Relaxed structures from a DFT study of BC adsorbed on Si-terminated TaSi2(10-12)

They can include metastable forms and reference structures, such as a clean host or a free molecule. Learned potentials proposed many of the starting structures, and made any amorphous part.

A slab (BCSi60Ta27), relaxed in rev-vdW-DF2 with the first 45 atoms held:
89
Lattice="14.3049 0 0 -4.6427 10.6756 0 0 0 22.5" pbc="T T F"
Si 10.787 1.638 6
Si 6.519 2.264 6.038
Si -0.298 5.197 6
Si 9.74 5.822 6.038
Si 2.923 8.755 6
Si -1.344 9.381 6.038
Si 13.721 0.529 6.488
Si 2.636 4.087 6.488
Si 5.857 7.646 6.488
Ta 8.317 0.564 6.88
Si 4.068 1.101 6.86
Ta 11.538 4.123 6.88
Si 7.289 4.66 6.86
Ta 0.454 7.681 6.88
Si 10.509 8.218 6.86
Ta 0.257 3.004 7.31
Ta 3.478 6.563 7.31
Ta 6.698 10.121 7.31
Ta 1.67 0.107 7.74
Ta 4.891 3.665 7.74
Ta 8.112 7.224 7.74
Si 9.069 3.049 7.759
Si -2.015 6.607 7.759
Si 1.205 10.166 7.759
Si 12.182 1.921 8.132
Si 1.098 5.48 8.132
Si 4.319 9.038 8.132
Si 6.761 2.045 8.581
Si 2.493 2.671 8.62
Si 9.981 5.604 8.581
Si 5.714 6.229 8.62
Si -1.103 9.162 8.581
Si 8.935 9.788 8.62
Si 9.695 0.936 9.069
Si -1.389 4.494 9.069
Si 1.831 8.053 9.069
Si 0.042 1.508 9.442
Si 3.263 5.067 9.442
Si 6.483 8.625 9.442
Ta 4.291 0.971 9.461
Ta 7.512 4.53 9.461
Ta 10.733 8.088 9.461
Ta 10.536 3.411 9.891
Ta -0.548 6.97 9.891
Ta 2.672 10.528 9.891
Ta 11.939 0.51 10.293
Si 5.056 3.442 10.317
Ta 0.864 4.068 10.312
Si 8.274 7.001 10.314
Ta 4.091 7.638 10.302
Si -2.814 10.57 10.33
Si 8.175 2.32 10.698
Si 11.401 5.876 10.713
Si 0.322 9.427 10.7
Si 2.732 2.474 11.162
Si 12.754 3.087 11.228
Si 1.689 6.636 11.163
Si 4.915 10.2 11.159
Si 5.934 6.017 11.254
Si 9.143 9.585 11.284
Si 5.62 1.339 11.735
Si 8.892 4.906 11.726
Si -2.233 8.517 11.75
Ta 0.259 1.403 11.931
Ta 3.514 4.984 12.021
Ta 6.722 8.528 12.034
Si 10.366 1.918 12.168
Si -0.703 5.493 12.222
Si 2.531 9.07 12.208
Ta 6.556 3.781 12.402
Ta 9.764 7.339 12.393
Ta 3.234 0.308 12.496
Ta 7.884 0.917 12.839
Ta 11.172 4.444 12.871
Si 4.342 7.47 12.93
Ta 0.045 8.042 12.851
Si 12.183 0.408 12.956
Si 1.223 4.093 12.975
Si 4.123 2.731 13.216
Si 7.376 6.226 13.235
Si -3.737 9.788 13.336
Si 8.886 3.299 13.634
Si 1.965 6.528 13.595
Si -2.208 6.863 13.644
Si 5.008 9.896 13.578
Si 0.982 10.431 13.648
B 1.735 1.525 13.736
Si 13.027 2.667 13.792
C 0.639 2.55 13.885

A slab (BCSi60Ta27), relaxed in rev-vdW-DF2 with the first 45 atoms held:
89
Lattice="14.3049 0 0 -4.6427 10.6756 0 0 0 22.5" pbc="T T F"
Si 10.787 1.638 6
Si 6.519 2.264 6.038
Si -0.298 5.197 6
Si 9.74 5.822 6.038
Si 2.923 8.755 6
Si -1.344 9.381 6.038
Si 13.721 0.529 6.488
Si 2.636 4.087 6.488
Si 5.857 7.646 6.488
Ta 8.317 0.564 6.88
Si 4.068 1.101 6.86
Ta 11.538 4.123 6.88
Si 7.289 4.66 6.86
Ta 0.454 7.681 6.88
Si 10.509 8.218 6.86
Ta 0.257 3.004 7.31
Ta 3.478 6.563 7.31
Ta 6.698 10.121 7.31
Ta 1.67 0.107 7.74
Ta 4.891 3.665 7.74
Ta 8.112 7.224 7.74
Si 9.069 3.049 7.759
Si -2.015 6.607 7.759
Si 1.205 10.166 7.759
Si 12.182 1.921 8.132
Si 1.098 5.48 8.132
Si 4.319 9.038 8.132
Si 6.761 2.045 8.581
Si 2.493 2.671 8.62
Si 9.981 5.604 8.581
Si 5.714 6.229 8.62
Si -1.103 9.162 8.581
Si 8.935 9.788 8.62
Si 9.695 0.936 9.069
Si -1.389 4.494 9.069
Si 1.831 8.053 9.069
Si 0.042 1.508 9.442
Si 3.263 5.067 9.442
Si 6.483 8.625 9.442
Ta 4.291 0.971 9.461
Ta 7.512 4.53 9.461
Ta 10.733 8.088 9.461
Ta 10.536 3.411 9.891
Ta -0.548 6.97 9.891
Ta 2.672 10.528 9.891
Ta 11.948 0.51 10.303
Si 5.048 3.453 10.329
Ta 0.853 4.078 10.291
Si 8.265 6.999 10.312
Ta 4.086 7.625 10.305
Si -2.826 10.559 10.299
Si 8.182 2.332 10.711
Si 11.399 5.884 10.695
Si 0.317 9.431 10.703
Si 2.699 2.477 11.248
Si 12.776 3.074 11.163
Si 5.936 6.009 11.236
Si 1.7 6.616 11.172
Si 4.916 10.172 11.185
Si 9.147 9.581 11.257
Si 5.668 1.332 11.6
Si 8.875 4.92 11.711
Si -2.211 8.482 11.718
Ta 0.297 1.41 12.014
Ta 3.531 4.941 12.042
Ta 6.736 8.519 12.017
Si 10.377 1.927 12.169
Si -0.676 5.497 12.214
Si 2.539 9.039 12.246
Ta 3.299 0.253 12.361
Ta 9.763 7.35 12.387
Ta 6.551 3.768 12.462
Ta 7.916 0.895 12.83
Ta 11.15 4.48 12.845
Ta 0.06 8.025 12.85
Si 12.19 0.284 12.944
Si 1.093 3.829 12.934
Si 4.363 7.35 12.952
Si 7.351 6.269 13.24
Si -3.719 9.791 13.241
Si 4.284 2.605 13.347
Si 12.809 2.664 13.568
Si 1.7 6.205 13.585
Si -2.21 6.888 13.626
Si 4.877 9.704 13.606
Si 0.914 10.562 13.609
Si 9.021 3.439 13.809
B 6.196 1.999 14.091
C 7.501 2.631 14.219

A slab (BCSi60Ta27), relaxed in rev-vdW-DF2 with the first 45 atoms held:
89
Lattice="14.3049 0 0 -4.6427 10.6756 0 0 0 22.5" pbc="T T F"
Si 10.787 1.638 6
Si 6.519 2.264 6.038
Si -0.298 5.197 6
Si 9.74 5.822 6.038
Si 2.923 8.755 6
Si -1.344 9.381 6.038
Si 13.721 0.529 6.488
Si 2.636 4.087 6.488
Si 5.857 7.646 6.488
Ta 8.317 0.564 6.88
Si 4.068 1.101 6.86
Ta 11.538 4.123 6.88
Si 7.289 4.66 6.86
Ta 0.454 7.681 6.88
Si 10.509 8.218 6.86
Ta 0.257 3.004 7.31
Ta 3.478 6.563 7.31
Ta 6.698 10.121 7.31
Ta 1.67 0.107 7.74
Ta 4.891 3.665 7.74
Ta 8.112 7.224 7.74
Si 9.069 3.049 7.759
Si -2.015 6.607 7.759
Si 1.205 10.166 7.759
Si 12.182 1.921 8.132
Si 1.098 5.48 8.132
Si 4.319 9.038 8.132
Si 6.761 2.045 8.581
Si 2.493 2.671 8.62
Si 9.981 5.604 8.581
Si 5.714 6.229 8.62
Si -1.103 9.162 8.581
Si 8.935 9.788 8.62
Si 9.695 0.936 9.069
Si -1.389 4.494 9.069
Si 1.831 8.053 9.069
Si 0.042 1.508 9.442
Si 3.263 5.067 9.442
Si 6.483 8.625 9.442
Ta 4.291 0.971 9.461
Ta 7.512 4.53 9.461
Ta 10.733 8.088 9.461
Ta 10.536 3.411 9.891
Ta -0.548 6.97 9.891
Ta 2.672 10.528 9.891
Ta 11.926 0.507 10.28
Si 5.051 3.436 10.317
Ta 0.868 4.062 10.336
Si 8.277 6.998 10.32
Ta 4.089 7.632 10.296
Si -2.796 10.571 10.325
Si 8.175 2.318 10.692
Si 11.407 5.886 10.726
Si 0.311 9.426 10.703
Si 2.755 2.477 11.179
Si 12.763 3.076 11.231
Si 5.933 6.017 11.248
Si 1.688 6.628 11.162
Si 4.907 10.186 11.155
Si 9.134 9.589 11.261
Si 5.627 1.335 11.718
Si 8.904 4.917 11.728
Si -2.253 8.535 11.78
Ta 0.266 1.394 11.912
Ta 3.525 4.991 12.024
Ta 6.721 8.527 12.03
Si 10.35 1.908 12.147
Si 2.525 9.058 12.209
Si -0.647 5.458 12.274
Ta 6.561 3.782 12.388
Ta 9.755 7.356 12.418
Ta 3.225 0.311 12.503
Ta 7.893 0.912 12.833
Ta 0.042 8.047 12.849
Si 12.149 0.353 12.928
Ta 11.179 4.427 12.866
Si 4.344 7.443 12.924
Si 1.26 3.921 13.063
Si 4.199 2.724 13.227
Si 7.369 6.223 13.236
Si -3.813 9.818 13.406
Si 8.891 3.292 13.628
Si 1.865 6.413 13.579
Si -2.2 6.835 13.63
Si 4.981 9.861 13.57
Si 0.981 10.437 13.644
C 1.467 0.92 13.753
Si 12.958 2.573 13.817
B 0.684 2.221 14.026
